Relaxed point defects in Ba3Nb6Si4O26 (P31m)

Each is one defect in a periodic cell, named by the atoms that it adds and removes. Nearby atoms may have rearranged, and its site needn't be the most stable one. Unless it was free, the lattice is the bulk crystal's, which may come from another functional.

Nb in place of one O atom (Ba9Nb19O77Si12, charge +2, atomic moments summing to 0.8 μB), loosely relaxed in r2SCAN:
117
Lattice="9.0224 0 -7.8255 -4.5112 7.8137 -7.8255 4.5112 7.8137 7.8255" pbc="T T T"
Nb 2.334 7.815 -13.553
Nb 5.575 5.924 -13.525
Nb 5.607 9.671 -13.544
O 5.817 5.599 -11.726
O 1.932 7.819 -11.723
O 5.828 9.983 -11.747
O 6.216 7.799 -9.991
O 3.669 6.425 -9.881
O 3.693 9.209 -9.935
Nb 2.316 7.839 -9.775
Nb 5.56 5.971 -9.708
Nb 5.59 9.639 -9.708
O 0.904 9.273 -9.563
O 5.118 11.624 -9.559
O 5.077 3.993 -9.512
O 7.52 5.335 -9.461
O 0.899 6.399 -9.515
O 7.562 10.207 -9.43
Ba -0.944 7.832 -7.858
Ba 2.768 10.973 -7.862
Ba 7.251 3.053 -7.832
Ba 2.747 4.651 -7.843
O 5.522 6.12 -7.832
Ba 8.151 7.829 -7.821
O 2.271 7.933 -7.775
O 5.485 9.515 -7.831
Ba 7.243 12.53 -7.811
O -1.535 5.337 -6.25
O -1.492 10.205 -6.291
O 0.623 11.725 -6.256
O 5.452 1.425 -6.183
O 0.606 3.847 -6.172
O 9.592 3.781 -6.199
O 5.081 3.993 -6.215
O 7.577 5.416 -6.193
O 7.555 10.197 -6.195
O 5.098 11.637 -6.185
O 9.567 11.816 -6.174
O 3.043 13.221 -6.175
O 5.443 14.206 -6.172
O 9.937 9.243 -6.118
O 0.767 6.509 -5.969
Nb 2.524 7.818 -5.804
O 8.223 1.382 -5.724
Nb 5.674 5.906 -5.719
O 3.707 6.342 -5.698
O -2.833 7.791 -5.75
O 6.122 7.812 -5.679
Nb 5.649 9.718 -5.689
O 8.204 14.217 -5.704
Si 4.516 2.609 -5.578
Si -0.081 5.164 -5.598
Si 9.067 5.182 -5.579
O 3.704 9.302 -5.603
O 0.749 9.141 -5.482
Si 9.02 10.434 -5.53
Si -0.128 10.523 -5.471
Si 4.526 13.018 -5.545
O 4.507 2.629 -3.976
O 9.086 5.196 -3.978
O -0.156 5.336 -3.965
Nb 0.599 7.571 -3.983
O 11.019 7.757 -3.974
O -0.471 10.964 -3.963
O 1.268 2.244 -3.947
O 5.845 5.519 -3.929
O 5.894 10.117 -3.909
O 8.992 10.469 -3.93
O 4.538 13.019 -3.942
O 1.242 13.351 -3.944
O 0.755 9.134 -2.498
Si -0.12 10.519 -2.454
Si 4.496 2.63 -2.373
Si 9.078 5.191 -2.375
Si -0.071 5.168 -2.326
O 3.705 9.326 -2.277
Si 9.051 10.422 -2.33
Si 4.524 13.017 -2.336
O 3.708 6.389 -2.187
O 6.148 7.819 -2.207
O 0.781 6.522 -2.007
Nb 2.524 7.858 -2.041
Nb 1.079 1.803 -1.942
Nb 5.658 5.945 -1.938
Nb 11.426 7.791 -1.934
Nb 5.647 9.692 -1.931
Nb 1.078 13.733 -1.904
O 0.632 3.861 -1.758
O 7.589 5.387 -1.757
O 9.969 9.226 -1.75
O 3.026 2.393 -1.744
O 5.053 4.004 -1.726
O 9.956 6.385 -1.73
O 7.584 10.197 -1.67
O 0.661 11.692 -1.668
O 5.118 11.656 -1.694
O 3.038 13.205 -1.722
O 2.185 7.985 -0.169
O 0.969 1.714 -0.068
Ba 2.737 4.662 -0.059
O 5.595 6.06 -0.066
O 5.502 9.545 -0.055
Ba 8.132 7.796 -0.014
O 11.554 7.806 -0.04
Ba 2.748 10.91 -0.004
O 0.966 13.883 -0.041
O 0.956 6.348 1.583
O 7.55 10.187 1.612
O 3.718 6.403 1.926
O 3.712 9.199 2.015
Nb 5.605 5.896 2.091
Nb 2.33 7.806 2.055
O 6.152 7.788 2.103
Nb 5.618 9.648 2.093
O 6.162 7.779 5.636
O 3.693 9.231 5.611
O 3.696 6.339 5.655

Nb in place of one O atom (Ba9Nb19O77Si12, charge +4, atomic moments summing to 0.9 μB), loosely relaxed in r2SCAN:
117
Lattice="9.0224 0 -7.8255 -4.5112 7.8137 -7.8255 4.5112 7.8137 7.8255" pbc="T T T"
Nb 5.623 5.91 -13.552
O 2.39 8.509 -11.783
O 5.484 9.317 -11.778
O 5.918 5.848 -11.74
O 3.749 6.446 -10.05
O 0.93 6.431 -9.924
Nb 2.352 7.779 -9.79
O 3.741 9.276 -9.833
O 7.496 10.471 -9.83
O 5.105 3.952 -9.65
Nb 5.591 5.886 -9.719
Nb 5.765 9.586 -9.689
O 6.301 7.821 -9.641
O 0.942 9.266 -9.56
O 7.553 5.413 -9.537
Ba 7.207 3.151 -7.903
O 2.463 7.747 -7.927
Ba -0.789 7.797 -7.936
O 5.535 9.918 -7.889
Ba 2.744 10.995 -7.867
Ba 2.738 4.694 -7.785
O 5.498 5.953 -7.845
Ba 7.309 12.521 -7.836
Ba 8.259 7.663 -7.695
O 0.91 9.26 -6.276
O 5.426 1.441 -6.212
O 3.028 2.426 -6.163
O 0.545 3.824 -6.164
O 5.082 4.013 -6.17
O -1.484 5.446 -6.222
O 0.944 6.4 -6.23
O 9.964 9.217 -6.161
O 7.559 10.193 -6.202
O 5.152 11.729 -6.17
O 0.64 11.846 -6.219
O -2.834 7.831 -6.075
O 7.571 5.509 -6.033
O 10.048 6.182 -6.001
Nb -3.291 9.643 -6.022
O -1.467 10.361 -6.014
O 9.599 11.804 -6.022
O 8.174 1.499 -5.942
Nb 6.832 15.58 -5.948
Nb 2.35 7.85 -5.772
O 6.075 7.869 -5.826
O 3.701 9.262 -5.836
Nb 5.59 5.946 -5.708
O 3.686 6.461 -5.729
Nb 5.615 9.752 -5.728
O 5.386 14.299 -5.668
O 8.234 14.284 -5.651
Si 4.52 2.615 -5.559
Si 0.003 5.24 -5.587
Si 0.102 10.47 -5.564
Si 9.024 10.365 -5.514
O 9.29 3.675 -5.356
Si 4.456 12.988 -5.442
Si 8.959 5.294 -5.173
O 1.289 2.232 -3.954
Nb 8.207 2.248 -3.96
O 4.568 2.625 -3.953
O -0.029 5.312 -3.99
O 0.238 10.429 -3.978
O 5.764 5.567 -3.924
O 10.917 7.847 -3.949
O 1.914 7.889 -3.947
O 5.766 10.115 -3.917
O 8.946 10.265 -3.921
O 4.199 12.705 -3.894
O 1.362 13.432 -3.887
Si 8.921 5.312 -2.747
O 9.114 3.663 -2.586
Si -0.007 5.249 -2.394
Si 0.073 10.465 -2.392
Si 4.517 2.628 -2.345
Si 9.004 10.342 -2.327
Si 4.452 12.97 -2.342
O 3.667 6.466 -2.165
O 6.092 7.88 -2.217
Nb 1.079 1.924 -2.133
Nb 11.357 7.754 -2.141
O 3.641 9.286 -2.087
Nb 2.326 7.849 -2.023
Nb 5.572 9.704 -1.966
O 7.563 5.572 -1.869
Nb 5.574 5.999 -1.918
O 10.049 6.141 -1.91
Nb 1.091 13.797 -1.874
O 0.548 3.848 -1.814
O 3.035 2.414 -1.723
O 5.077 4.018 -1.717
O 0.924 6.393 -1.731
O 0.795 9.209 -1.673
O 9.928 9.175 -1.669
O 7.535 10.214 -1.656
O 0.661 11.793 -1.705
O 5.1 11.686 -1.608
O 3.07 13.31 -1.573
Ba 2.745 4.758 -0.075
O 5.563 6.121 -0.057
O 1.014 2.149 -0.006
O 11.359 7.579 0.001
O 2.403 7.747 0.001
Ba 8.103 7.785 -0.022
O 5.507 9.536 -0.019
Ba 2.695 10.942 0.032
O 0.864 13.783 -0.009
O 7.582 5.455 1.585
Nb 2.4 7.772 1.96
Nb 5.604 9.677 1.952
Nb 5.663 5.938 2.145
O 3.766 6.413 2.104
O 6.184 7.831 2.096
O 3.716 9.185 2.108
O 3.729 6.411 5.62
O 6.135 7.869 5.845
O 3.708 9.158 5.791

Nb in place of one O atom (Ba9Nb19O77Si12, charge +6, atomic moments summing to 0.8 μB), loosely relaxed in r2SCAN:
117
Lattice="9.0224 0 -7.8255 -4.5112 7.8137 -7.8255 4.5112 7.8137 7.8255" pbc="T T T"
Nb 5.564 5.939 -13.581
Nb 2.325 7.814 -13.56
Nb 5.564 9.687 -13.581
O 5.853 5.451 -11.76
O 5.853 10.176 -11.76
O 1.747 7.812 -11.749
O 3.7 6.414 -10.055
O 6.106 7.813 -10.057
O 3.701 9.211 -10.053
Nb 5.593 5.933 -9.932
Nb 2.346 7.813 -9.94
Nb 5.593 9.693 -9.933
O 5.062 3.984 -9.534
O 7.558 5.472 -9.507
O 0.948 6.369 -9.473
O 0.947 9.258 -9.478
O 7.557 10.155 -9.508
O 5.061 11.642 -9.534
Ba 2.727 4.699 -7.896
O 5.505 6.084 -7.895
O 2.567 7.815 -7.915
Ba 8.005 7.813 -7.888
O 5.503 9.541 -7.895
Ba 2.728 10.925 -7.896
Ba 7.21 3.155 -7.809
Ba -0.938 7.813 -7.82
Ba 7.21 12.472 -7.81
O 5.423 1.426 -6.189
O 9.558 3.828 -6.195
O 5.074 3.994 -6.184
O 0.939 6.396 -6.17
O 0.938 9.229 -6.167
O 5.074 11.631 -6.181
O 9.554 11.8 -6.196
O 5.427 14.197 -6.193
O 3.02 2.417 -6.051
O 0.501 3.829 -6.135
O -1.485 5.485 -6.134
O 7.537 5.463 -6.13
Nb 2.384 7.813 -6.051
O -1.486 10.142 -6.138
O 7.537 10.162 -6.133
O 0.499 11.798 -6.134
Nb 5.56 5.967 -5.986
Nb 5.559 9.658 -5.986
O 3.022 13.212 -6.049
O 3.676 6.381 -5.797
O 3.676 9.243 -5.794
O 6.117 7.812 -5.741
O 8.188 1.4 -5.635
Si 9.035 5.226 -5.572
O -2.958 7.814 -5.646
Si 9.033 10.401 -5.573
O 8.189 14.228 -5.634
Si 4.555 2.617 -5.515
Si -0.009 5.26 -5.51
Si -0.01 10.366 -5.511
Si 4.558 13.01 -5.515
O 9.146 5.271 -3.976
O 5.609 5.66 -3.958
O 2.152 7.811 -3.968
O 5.61 9.965 -3.958
O 9.142 10.359 -3.977
O 1.098 2.139 -3.914
O 4.615 2.617 -3.921
O 0.049 5.285 -3.909
O 11.161 7.813 -3.909
O 0.046 10.342 -3.91
O 4.619 13.014 -3.921
O 1.1 13.488 -3.914
Si 9.071 5.215 -2.379
Si 9.069 10.413 -2.38
Si 4.512 2.572 -2.328
Si 0.008 5.228 -2.308
Si 0.006 10.4 -2.309
Si 4.513 13.057 -2.328
Nb 5.644 5.829 -2.155
Nb 2.253 7.814 -2.2
Nb 5.643 9.799 -2.155
Nb 1.032 1.846 -1.884
O 5.945 7.814 -1.929
Nb 1.032 13.783 -1.884
O 3.012 2.35 -1.773
O 7.531 5.404 -1.849
Nb 11.392 7.815 -1.813
O 7.529 10.228 -1.846
O 3.012 13.28 -1.776
O 0.57 3.838 -1.709
O 5.009 4.004 -1.689
O 0.958 6.417 -1.654
O 9.92 6.411 -1.696
O 0.959 9.213 -1.656
O 9.916 9.214 -1.701
O 5.009 11.625 -1.689
O 0.565 11.792 -1.709
O 3.699 6.543 -1.578
O 3.699 9.086 -1.578
O 1.01 1.754 0.025
Ba 2.671 4.505 -0.009
O 5.685 6.106 -0.02
Nb 4.607 7.813 -0.022
Ba 8.158 7.813 0
O 5.684 9.52 -0.02
Ba 2.668 11.125 -0.01
O 1.012 13.874 0.025
O 11.544 7.816 0.051
O 3.7 6.545 1.537
O 3.699 9.083 1.536
O 0.952 6.412 1.582
O 0.951 9.215 1.582
O 5.936 7.813 1.885
Nb 5.648 5.819 2.109
Nb 2.245 7.814 2.149
Nb 5.646 9.807 2.109
O 6.09 7.815 5.704
O 3.655 6.378 5.757
O 3.655 9.252 5.758

Nb in place of one Ba atom (Ba8Nb19O78Si12, charge +3), loosely relaxed in r2SCAN:
117
Lattice="9.0224 0 -7.8255 -4.5112 7.8137 -7.8255 4.5112 7.8137 7.8255" pbc="T T T"
Nb 2.205 7.811 -13.562
O 5.761 5.605 -11.826
O 1.883 7.809 -11.786
O 5.762 10.053 -11.801
O 6.135 7.82 -10.079
O 3.642 6.425 -10.028
O 3.646 9.199 -10.019
Nb 5.488 6.002 -9.775
Nb 5.485 9.631 -9.777
Nb 2.224 7.807 -9.695
O 5.058 4.001 -9.602
O 7.498 5.475 -9.556
O 0.919 6.341 -9.595
O 0.933 9.283 -9.618
O 5.047 11.632 -9.592
O 7.494 10.186 -9.548
O -1.16 7.851 -8.302
Ba 7.133 3.122 -7.902
Ba 2.707 4.673 -7.931
O 5.463 6.106 -7.893
Ba 8.06 7.803 -7.877
O 5.467 9.542 -7.882
Ba 2.703 10.941 -7.903
Ba 7.106 12.479 -7.886
O 2.505 7.821 -7.83
Nb -0.923 7.833 -6.601
O 9.632 11.802 -6.26
O 5.39 1.433 -6.239
O 3.005 2.458 -6.227
O 9.627 3.849 -6.231
O 0.514 3.877 -6.177
O 5.087 3.997 -6.25
O 7.551 5.418 -6.239
O -1.466 5.712 -6.219
O 0.769 6.555 -6.196
O 0.776 9.101 -6.176
O -1.458 9.943 -6.177
O 7.557 10.217 -6.232
O 5.059 11.634 -6.228
O 2.981 13.187 -6.195
O 5.38 14.197 -6.237
O 0.522 11.783 -6.142
Nb 5.633 5.907 -5.752
O -2.812 7.828 -5.836
Nb 5.635 9.719 -5.761
Nb 9.964 13.705 -5.769
O 8.154 14.221 -5.755
O 8.157 1.409 -5.747
Nb 9.961 1.942 -5.748
O 3.657 6.323 -5.72
Nb 2.493 7.811 -5.72
O 6.087 7.815 -5.748
O 3.662 9.295 -5.705
Si 4.489 2.636 -5.599
Si 9.037 5.241 -5.601
Si -0.024 5.254 -5.571
Si 9.051 10.407 -5.618
Si 4.473 13.004 -5.586
Si -0.012 10.403 -5.54
O 4.516 2.635 -4.004
O 9.021 5.215 -4.004
O -0.046 5.274 -3.976
O 5.827 5.547 -3.969
O 1.903 7.797 -3.961
O 10.958 7.815 -3.969
O 5.838 10.094 -3.974
O 9.064 10.433 -4.021
O 4.502 13.026 -3.992
O 1.362 2.005 -3.938
O -0.013 10.398 -3.945
O 1.309 13.771 -3.893
Si 4.509 2.628 -2.398
Si 9.025 5.209 -2.397
Si -0.072 5.317 -2.373
Si 9.071 10.41 -2.414
Si 4.48 13.008 -2.386
O 3.694 6.356 -2.25
Si -0.065 10.276 -2.347
O 6.135 7.811 -2.21
O 3.7 9.235 -2.243
Nb 5.591 5.954 -1.956
Nb 2.414 7.795 -1.98
Nb 11.457 7.755 -1.962
Nb 5.604 9.673 -1.983
Nb 1.075 2.103 -1.907
Nb 1.01 13.466 -1.908
O 2.994 2.506 -1.83
O 0.444 3.872 -1.78
O 7.554 5.438 -1.752
O 9.96 6.375 -1.768
O 10.066 9.279 -1.802
O 7.597 10.152 -1.779
O 5.062 11.633 -1.757
O 2.961 13.126 -1.832
O 5.079 3.99 -1.738
O 0.935 6.366 -1.709
O 0.87 9.135 -1.733
O 0.569 11.644 -1.68
O 0.947 1.787 -0.077
O 5.483 6.048 -0.067
O 2.58 7.805 -0.093
Ba 8.114 7.826 -0.121
O 11.54 7.806 -0.086
O 5.512 9.613 -0.088
Ba 2.817 10.806 -0.057
O 0.92 13.938 -0.12
Ba 2.79 4.807 -0.036
O 0.932 6.408 1.585
O 0.945 9.241 1.563
O 6.166 7.831 1.923
Nb 5.598 5.987 2.076
O 3.701 6.397 2.057
Nb 2.338 7.824 2.072
O 3.714 9.238 2.056
Nb 5.61 9.685 2.058
O 3.686 6.25 5.609
O 3.925 9 5.567

Nb in place of one Si atom (Ba9Nb19O78Si11, charge +1), relaxed in r2SCAN:
117
Lattice="9.0224 0 -7.8255 -4.5112 7.8137 -7.8255 4.5112 7.8137 7.8255" pbc="T T T"
Nb 5.609 5.938 -13.531
Nb 2.337 7.824 -13.545
Nb 5.589 9.705 -13.521
O 5.809 5.521 -11.762
O 1.907 7.828 -11.763
O 5.759 10.147 -11.737
O 6.242 7.739 -10.085
O 3.704 6.387 -10.043
O 3.709 9.234 -10.022
Nb 2.387 7.793 -9.755
Nb 5.579 5.886 -9.735
Nb 5.62 9.505 -9.75
O 0.918 6.383 -9.572
O 7.536 10.212 -9.561
O 5.044 3.959 -9.535
O 7.532 5.323 -9.549
O 0.941 9.242 -9.54
O 5.165 11.533 -9.332
O 5.463 6.107 -7.881
O 2.524 7.795 -7.873
O 5.547 9.377 -7.876
Ba 7.213 3.074 -7.837
Ba 2.707 4.705 -7.833
Ba -0.918 7.804 -7.833
Ba 8.078 7.842 -7.836
Ba 2.689 10.833 -7.784
Ba 7.319 12.54 -7.784
O 9.577 3.796 -6.362
O 7.522 5.435 -6.358
O 5.427 1.426 -6.208
O 3.024 2.394 -6.196
O 5.072 4 -6.182
O -1.475 5.447 -6.194
O 0.946 6.367 -6.197
O 0.923 9.235 -6.195
O 9.949 9.232 -6.183
O -1.491 10.207 -6.184
O 7.544 10.211 -6.207
O 5.057 11.617 -6.221
O 0.558 11.801 -6.206
O 9.583 11.809 -6.193
O 5.456 14.197 -6.223
Si 9.023 5.208 -5.816
O 8.206 1.435 -5.692
Nb 5.61 5.934 -5.696
O 3.721 6.403 -5.678
O -2.894 7.834 -5.678
Nb 2.338 7.801 -5.704
O 6.162 7.802 -5.69
O 3.709 9.203 -5.73
Nb 5.607 9.691 -5.719
O 8.22 14.239 -5.728
Si 4.509 2.606 -5.567
Si 0.001 5.209 -5.559
Si -0.003 10.415 -5.567
Si 9.025 10.416 -5.566
Si 4.512 13.023 -5.603
O 9.028 5.205 -4.212
O 4.518 2.59 -3.962
O 0.002 5.21 -3.955
O 0.005 10.429 -3.962
O 9.007 10.414 -3.962
O 4.512 13.024 -3.994
O 1.337 2.267 -3.936
O 5.909 5.565 -3.911
O 10.887 7.73 -3.911
O 1.877 7.837 -3.936
O 5.826 10.061 -3.938
O 1.291 13.365 -3.938
Si 4.543 2.6 -2.357
Si -0.014 10.447 -2.356
Si 9.003 10.39 -2.356
Si 4.512 13.023 -2.385
Si 0.001 5.209 -2.346
Nb 9.023 5.209 -2.349
O 3.58 6.349 -2.26
O 6.14 7.797 -2.195
O 3.679 9.225 -2.219
Nb 1.134 1.887 -1.907
Nb 5.421 6.006 -1.926
Nb 2.309 7.852 -1.908
Nb 11.514 7.93 -1.925
Nb 5.555 9.664 -1.93
Nb 1.081 13.796 -1.931
O 3.07 2.391 -1.709
O 0.647 3.86 -1.722
O 5.077 3.993 -1.736
O 0.846 6.442 -1.72
O 9.945 9.235 -1.733
O 0.905 9.276 -1.708
O 7.534 10.187 -1.715
O 5.072 11.641 -1.747
O 0.546 11.821 -1.716
O 3.036 13.229 -1.747
O 7.406 5.389 -1.507
O 9.988 6.519 -1.508
O 1.001 1.674 -0.056
O 5.348 6.133 -0.051
O 2.56 7.843 -0.055
O 11.663 7.929 -0.051
Ba 2.754 4.709 -0.012
Ba 8.036 7.88 0.041
O 5.486 9.544 -0.049
Ba 2.721 10.93 -0.007
O 1.012 13.912 -0.048
O 0.946 6.396 1.466
O 7.533 5.438 1.605
O 5.043 11.624 1.631
Nb 5.589 5.925 2.105
O 3.677 6.39 2.137
Nb 2.334 7.801 2.131
O 6.116 7.812 2.096
O 3.684 9.203 2.144
Nb 5.586 9.701 2.121
O 3.685 6.412 5.629
O 6.152 7.827 5.61
O 3.71 9.352 5.564

Si in place of one O atom (Ba9Nb18O77Si13, charge +2), loosely relaxed in r2SCAN:
117
Lattice="9.0224 0 -7.8255 -4.5112 7.8137 -7.8255 4.5112 7.8137 7.8255" pbc="T T T"
Nb 2.263 7.748 -13.554
Nb 5.61 5.92 -13.546
O 5.836 5.579 -11.755
O 1.839 7.764 -11.768
O 5.413 10.091 -11.773
O 3.641 9.274 -10.325
O 3.727 6.438 -9.983
O 6.192 7.84 -10
Nb 5.607 5.956 -9.756
Nb 5.717 9.688 -9.756
Nb 2.33 7.776 -9.75
O 5.076 11.668 -9.711
O 5.066 4.002 -9.58
O 7.566 5.393 -9.576
O 0.905 9.241 -9.578
O 7.564 10.273 -9.634
O 0.941 6.368 -9.538
O 5.631 6.033 -7.867
Ba -0.894 7.789 -7.882
O 2.563 7.926 -7.916
O 5.373 9.601 -7.937
Ba 2.739 10.952 -7.882
Ba 7.231 12.56 -7.857
Ba 7.229 3.161 -7.826
Ba 2.739 4.673 -7.838
Ba 8.188 7.701 -7.749
O 7.527 10.189 -6.259
O 3.044 2.39 -6.215
O 0.578 3.837 -6.217
O 5.067 3.998 -6.187
O -1.473 5.432 -6.187
O 0.931 6.415 -6.23
O 0.932 9.248 -6.224
O 9.947 9.253 -6.196
O 5.09 11.633 -6.214
O 9.545 11.825 -6.187
O 3.031 13.206 -6.176
O 5.417 14.174 -6.209
O 5.449 1.437 -6.15
O -1.458 10.229 -6.094
O 9.578 3.843 -6.005
Nb -3.332 9.679 -5.965
O 7.565 5.449 -5.926
O 9.951 6.37 -5.901
O 3.683 6.433 -5.824
O 6.11 7.832 -5.785
Nb 5.599 5.914 -5.717
O -2.866 7.828 -5.719
Nb 2.346 7.82 -5.711
O 3.69 9.254 -5.725
Nb 5.584 9.689 -5.742
O 8.223 14.263 -5.731
Si 0.024 5.224 -5.586
Si 0.071 10.436 -5.553
Si 8.994 10.417 -5.584
Si 4.505 12.99 -5.556
Si 4.502 2.612 -5.543
O 8.157 1.463 -5.41
Si 9.025 5.181 -5.2
O 1.306 2.279 -3.975
O 0.053 5.217 -3.98
O 0.101 10.435 -3.953
O 8.97 10.408 -3.978
O 4.543 13.01 -3.954
Si 8.175 2.446 -3.946
O 4.426 2.632 -3.937
O 5.616 5.592 -3.926
O 1.943 7.816 -3.918
O 11.037 7.998 -3.91
O 5.809 10.082 -3.946
O 1.317 13.397 -3.908
Si 9.04 5.206 -2.664
Si 0.023 5.214 -2.376
Si 0.077 10.441 -2.351
Si 9.014 10.426 -2.37
Si 4.479 2.618 -2.328
Si 4.515 13.007 -2.349
Nb 1.076 1.917 -2.158
O 6.133 7.832 -2.201
O 3.695 6.407 -2.1
O 3.685 9.248 -2.139
O 7.567 5.449 -1.972
Nb 5.589 9.667 -2.001
Nb 5.613 5.942 -1.919
O 9.95 6.396 -1.95
Nb 2.382 7.803 -1.909
Nb 11.376 7.83 -1.925
Nb 1.076 13.812 -1.912
O 0.597 3.844 -1.715
O 5.064 3.99 -1.689
O 0.91 6.394 -1.722
O 0.908 9.243 -1.68
O 9.934 9.266 -1.709
O 7.539 10.222 -1.728
O 5.073 11.636 -1.706
O 0.587 11.822 -1.697
O 3.053 13.265 -1.716
O 3.014 2.409 -1.643
Ba 8.109 7.814 -0.058
O 0.885 1.799 0.031
Ba 2.698 4.765 0.018
O 5.632 6.086 -0.041
O 2.424 7.758 -0.005
O 11.499 7.828 -0.015
O 5.546 9.537 -0.048
Ba 2.708 10.948 -0.01
O 1.019 13.909 -0.029
O 5.075 4.016 1.621
Nb 5.587 9.672 1.935
O 3.721 9.244 2.038
Nb 5.613 5.941 2.126
O 3.73 6.441 2.092
Nb 2.324 7.821 2.116
O 6.169 7.825 2.105
O 3.706 6.428 5.665
O 6.155 7.865 5.692
O 3.718 9.261 5.699

Si in place of one O atom (Ba9Nb18O77Si13, charge +4), loosely relaxed in r2SCAN:
117
Lattice="9.0224 0 -7.8255 -4.5112 7.8137 -7.8255 4.5112 7.8137 7.8255" pbc="T T T"
Nb 5.595 5.931 -13.589
Nb 2.335 7.813 -13.581
Nb 5.594 9.696 -13.588
O 5.863 5.488 -11.754
O 1.797 7.813 -11.756
O 5.863 10.138 -11.754
O 3.714 6.424 -10.037
O 6.115 7.813 -10.019
O 3.714 9.202 -10.036
Nb 5.603 5.93 -9.917
Nb 2.342 7.814 -9.934
Nb 5.603 9.697 -9.916
O 5.037 3.987 -9.551
O 7.575 5.466 -9.543
O 0.952 6.352 -9.536
O 0.951 9.276 -9.537
O 7.574 10.161 -9.54
O 5.038 11.641 -9.55
Ba 2.715 4.69 -7.892
O 5.52 6.064 -7.88
O 2.532 7.814 -7.897
Ba 8.094 7.813 -7.883
O 5.516 9.56 -7.88
Ba 2.716 10.936 -7.892
Ba 7.217 3.154 -7.816
Ba -0.9 7.814 -7.827
Ba 7.216 12.474 -7.816
O 5.427 1.427 -6.165
O 5.03 3.989 -6.204
O 7.57 5.466 -6.194
O 0.954 6.349 -6.225
O 0.952 9.277 -6.224
O 7.569 10.159 -6.197
O 5.03 11.637 -6.206
O 5.432 14.195 -6.167
O 9.589 3.84 -6.144
O -1.467 5.428 -6.144
O -1.467 10.198 -6.147
O 9.585 11.788 -6.145
Nb 5.583 5.954 -5.97
Nb 2.377 7.814 -6.016
Nb 5.583 9.672 -5.971
O 8.217 1.394 -5.65
O 3.709 6.422 -5.718
O -2.912 7.814 -5.673
O 6.114 7.813 -5.721
O 3.708 9.205 -5.718
O 8.217 14.232 -5.649
Si 4.491 2.604 -5.55
Si 0.026 5.2 -5.544
Si 9.043 5.247 -5.546
Si 0.025 10.427 -5.544
Si 9.041 10.38 -5.548
Si 4.493 13.022 -5.55
O 1.79 7.813 -4.059
O 5.837 5.482 -4.019
O 5.835 10.143 -4.02
O 1.305 2.302 -3.853
O 4.478 2.638 -3.94
O 0.089 5.227 -3.933
O 9.03 5.303 -3.935
O 9.026 10.326 -3.937
O 0.085 10.402 -3.933
O 4.48 12.99 -3.941
O 1.307 13.324 -3.852
O 10.845 7.813 -3.811
Si 4.507 2.623 -2.33
Si 0.041 5.228 -2.322
Si 9.017 5.24 -2.324
Nb 5.619 5.907 -2.265
Nb 2.296 7.814 -2.335
O 6.097 7.814 -2.308
Nb 5.618 9.72 -2.265
Si 0.039 10.4 -2.322
Si 9.015 10.389 -2.326
Si 4.508 13.005 -2.33
O 3.704 6.449 -2.241
O 3.702 9.181 -2.24
Nb 1.066 1.86 -1.881
Nb 1.066 13.768 -1.882
Nb 11.391 7.815 -1.834
O 3.04 2.389 -1.677
O 0.573 3.843 -1.669
O 5.053 4.035 -1.692
O 7.513 5.453 -1.697
O 0.983 6.414 -1.668
O 0.983 9.215 -1.669
O 7.511 10.178 -1.697
O 5.054 11.594 -1.692
O 0.569 11.786 -1.668
O 3.041 13.24 -1.678
O 9.936 6.388 -1.638
O 9.933 9.239 -1.641
O 0.998 1.751 0.023
Ba 2.729 4.662 -0.001
O 5.288 6.471 -0.036
Si 4.316 7.812 -0.032
Ba 8.049 7.814 -0.002
O 11.573 7.816 0.042
O 5.287 9.153 -0.037
Ba 2.728 10.966 -0.002
O 1.001 13.877 0.024
O 5.057 4.034 1.646
O 7.509 5.45 1.639
O 0.979 6.414 1.621
O 0.978 9.212 1.621
O 7.508 10.177 1.637
O 5.057 11.594 1.643
Nb 5.62 5.906 2.217
O 3.704 6.45 2.168
O 6.098 7.813 2.234
O 3.704 9.176 2.164
Nb 5.619 9.72 2.216
Nb 2.295 7.813 2.285
O 3.693 6.405 5.693
O 6.123 7.814 5.696
O 3.692 9.226 5.691
